Relaxed structures: Pm-3n Mo3Si(111) on Fm-3m Cu(111)

1 cell of Mo3Si(111) on 7 of Cu(111), with [10-1] along [2-31]; the film is strained by −3.3% and −3.3% in the plane and +2.6% along its normal. The learned potential PET-MAD placed the film on the substrate, for up to three pairs of terminations. DFT then relaxed up to 6 Å on each side of the interface, with the rest of the substrate held and the rest of the film rigid, and the same atoms of each slab alone.

The interface (42 Cu, 27 Mo and 9 Si atoms), relaxed in r2SCAN+rVV10:
78
Lattice="-1.262 6.5574 0 -5.0479 -4.3716 0 0 0 38.4" pbc="T T F"
Cu -5.047 -1.462 7.29
Cu -2.523 -1.462 7.29
Cu -3.785 0.724 7.29
Cu -1.261 0.724 7.29
Cu -5.047 2.91 7.29
Cu -2.523 2.91 7.29
Cu -1.261 5.095 7.29
Cu -5.048 -2.92 9.318
Cu -3.786 -0.734 9.318
Cu -1.262 -0.734 9.318
Cu -5.048 1.452 9.318
Cu -2.524 1.452 9.318
Cu -3.786 3.638 9.318
Cu -1.262 3.638 9.318
Cu -3.781 -2.184 11.35
Cu -5.043 0.002 11.35
Cu -2.519 0.002 11.35
Cu -6.305 2.188 11.35
Cu -3.781 2.188 11.35
Cu -1.257 2.188 11.35
Cu -2.519 4.374 11.35
Cu -5.038 -1.456 13.402
Cu -2.523 -1.446 13.393
Cu -3.793 0.739 13.402
Cu -1.263 0.73 13.409
Cu -5.06 2.914 13.391
Cu -2.52 2.909 13.391
Cu -1.269 5.093 13.403
Cu -3.789 3.639 15.394
Cu -1.25 3.616 15.449
Cu -5.06 -2.92 15.463
Cu -3.777 -0.706 15.452
Cu -1.26 -0.723 15.463
Cu -2.52 1.444 15.46
Cu -5.079 1.45 15.451
Cu -3.804 -2.18 17.42
Cu -3.785 2.161 17.42
Cu -2.513 4.376 17.423
Cu -5.042 -4.341 17.603
Cu -5.053 -0.005 17.576
Cu -2.498 -0.026 17.601
Cu -1.295 2.17 17.593
Si -3.798 3.634 19.271
Mo -4.904 -1.643 19.768
Mo -3.725 0.944 19.769
Mo -1.51 5.05 19.767
Si -1.278 0.723 20.569
Mo -2.936 -1.29 21.237
Mo -5.016 2.479 21.236
Mo -2.193 3.167 21.24
Si -5.064 -0.006 21.976
Mo -5.062 -2.569 22.696
Mo -2.845 1.278 22.694
Mo -2.237 5.645 22.699
Si -3.805 3.636 23.385
Mo -3.478 -0.553 24.127
Mo -5.384 1.641 24.129
Mo -1.285 3.265 24.127
Si -1.277 0.723 24.864
Mo -4.118 -2.373 25.587
Mo -3.485 1.996 25.588
Mo -2.537 4.731 25.587
Si -5.065 -0.005 26.294
Mo -2.552 -0.378 27.031
Mo -5.997 2.355 27.031
Mo -1.592 2.375 27.031
Si -3.803 3.638 27.754
Mo -4.722 -1.63 28.464
Mo -3.829 1.1 28.461
Mo -1.591 4.883 28.464
Si -1.279 0.723 29.099
Mo -2.771 -1.279 29.928
Mo -5.108 2.614 29.927
Mo -2.264 3.016 29.926
Si -5.066 -0.008 30.587
Mo -5.264 -2.454 31.218
Mo -2.853 1.036 31.216
Mo -2.029 5.76 31.219

The strained slab of Pm-3n Mo3Si(111) alone (27 Mo and 9 Si atoms), relaxed in r2SCAN+rVV10:
36
Lattice="-1.262 6.5574 0 -5.0479 -4.3716 0 0 0 25.6" pbc="T T F"
Si -3.819 3.629 6.803
Mo -4.905 -1.652 7.412
Mo -3.744 0.964 7.403
Mo -1.536 5.043 7.408
Si -1.295 0.721 8.157
Mo -2.963 -1.297 8.784
Mo -5.02 2.469 8.787
Mo -2.207 3.181 8.786
Si -5.078 -0.007 9.549
Mo -5.079 -2.572 10.27
Mo -2.858 1.28 10.266
Mo -2.252 5.647 10.271
Si -3.82 3.636 10.943
Mo -3.49 -0.551 11.697
Mo -5.4 1.643 11.698
Mo -1.3 3.263 11.699
Si -1.293 0.723 12.435
Mo -4.134 -2.373 13.159
Mo -3.5 1.995 13.16
Mo -2.553 4.731 13.159
Si -5.081 -0.006 13.866
Mo -2.568 -0.379 14.603
Mo -6.013 2.354 14.603
Mo -1.607 2.374 14.603
Si -3.819 3.638 15.326
Mo -4.738 -1.631 16.036
Mo -3.845 1.099 16.032
Mo -1.607 4.883 16.036
Si -1.295 0.722 16.671
Mo -2.787 -1.28 17.5
Mo -5.124 2.613 17.499
Mo -2.28 3.015 17.498
Si -5.082 -0.009 18.159
Mo -5.28 -2.455 18.79
Mo -2.869 1.036 18.788
Mo -2.044 5.759 18.791

The interface (42 Cu, 27 Mo and 9 Si atoms), relaxed in r2SCAN+rVV10:
78
Lattice="-1.262 6.5574 0 -5.0479 -4.3716 0 0 0 38.4" pbc="T T F"
Cu -5.047 -1.462 7.062
Cu -2.523 -1.462 7.062
Cu -3.785 0.724 7.062
Cu -1.261 0.724 7.062
Cu -5.047 2.91 7.062
Cu -2.523 2.91 7.062
Cu -1.261 5.095 7.062
Cu -5.048 -2.92 9.09
Cu -3.786 -0.734 9.09
Cu -1.262 -0.734 9.09
Cu -5.048 1.452 9.09
Cu -2.524 1.452 9.09
Cu -3.786 3.638 9.09
Cu -1.262 3.638 9.09
Cu -3.781 -2.184 11.122
Cu -5.043 0.002 11.122
Cu -2.519 0.002 11.122
Cu -6.305 2.188 11.122
Cu -3.781 2.188 11.122
Cu -1.257 2.188 11.122
Cu -2.519 4.374 11.122
Cu -5.045 -1.465 13.164
Cu -2.515 -1.443 13.162
Cu -3.8 0.735 13.163
Cu -1.262 0.733 13.183
Cu -5.048 2.921 13.182
Cu -2.525 2.919 13.157
Cu -1.262 5.102 13.18
Cu -3.782 -0.731 15.185
Cu -1.232 -0.721 15.239
Cu -5.061 1.471 15.235
Cu -2.541 1.457 15.197
Cu -1.244 3.619 15.203
Cu -3.768 3.669 15.197
Cu -5.045 -2.941 15.251
Cu -3.802 -2.197 17.245
Cu -5.037 0.042 17.234
Cu -2.488 -0.01 17.228
Cu -3.833 2.277 17.233
Cu -1.301 2.103 17.255
Cu -2.414 4.383 17.252
Cu -5.04 -4.347 18.346
Mo -5.149 -1.564 19.382
Mo -2.331 -1.446 19.384
Mo -3.84 0.923 19.375
Si -2.511 2.947 20.141
Mo -3.838 -3.217 20.704
Mo -1.552 0.508 20.709
Mo -5.923 0.628 20.709
Si -3.772 -0.694 21.525
Mo -3.784 1.885 22.218
Mo -0.952 2.375 22.221
Mo -2.793 4.583 22.223
Si -5.032 -4.336 22.892
Mo -3.453 -2.344 23.643
Mo -5.361 -0.146 23.646
Mo -2.502 0.406 23.646
Si -2.51 2.948 24.392
Mo -5.35 -2.697 25.097
Mo -1.25 -1.06 25.097
Mo -4.716 1.673 25.098
Si -3.772 -0.695 25.822
Mo -2.197 1.298 26.544
Mo -4.092 3.501 26.544
Mo -1.238 4.043 26.544
Si -5.035 -4.339 27.265
Mo -5.025 -1.796 27.972
Mo -2.191 -1.23 27.973
Mo -4.099 0.939 27.97
Si -2.51 2.946 28.68
Mo -1.54 0.65 29.447
Mo -4.982 3.256 29.445
Mo -1.004 4.934 29.446
Si -3.772 -0.695 30.068
Mo -3.688 1.759 30.804
Mo -0.891 2.52 30.804
Mo -2.947 4.557 30.802
Si -5.032 -4.337 31.445

The strained slab of Pm-3n Mo3Si(111) alone (27 Mo and 9 Si atoms), relaxed in r2SCAN+rVV10:
36
Lattice="-1.262 6.5574 0 -5.0479 -4.3716 0 0 0 25.6" pbc="T T F"
Mo -5.097 -1.526 6.732
Mo -2.358 -1.41 6.737
Mo -3.85 0.882 6.727
Si -2.512 2.95 7.432
Mo -3.866 -3.177 8.072
Mo -1.566 0.48 8.074
Mo -5.886 0.645 8.076
Si -3.772 -0.685 8.892
Mo -3.79 1.911 9.561
Mo -0.97 2.375 9.561
Mo -2.778 4.584 9.565
Si -5.035 -4.328 10.257
Mo -3.45 -2.338 10.986
Mo -5.367 -0.143 10.989
Mo -2.505 0.421 10.992
Si -2.513 2.956 11.739
Mo -5.351 -2.689 12.441
Mo -1.252 -1.052 12.441
Mo -4.718 1.681 12.442
Si -3.774 -0.687 13.166
Mo -2.199 1.306 13.889
Mo -4.094 3.509 13.888
Mo -1.24 4.051 13.888
Si -5.037 -4.331 14.609
Mo -5.027 -1.788 15.317
Mo -2.193 -1.222 15.317
Mo -4.101 0.947 15.314
Si -2.511 2.954 16.024
Mo -1.542 0.658 16.791
Mo -4.984 3.264 16.789
Mo -1.006 4.942 16.79
Si -3.774 -0.687 17.413
Mo -3.69 1.767 18.148
Mo -0.893 2.528 18.148
Mo -2.949 4.565 18.146
Si -5.033 -4.329 18.79
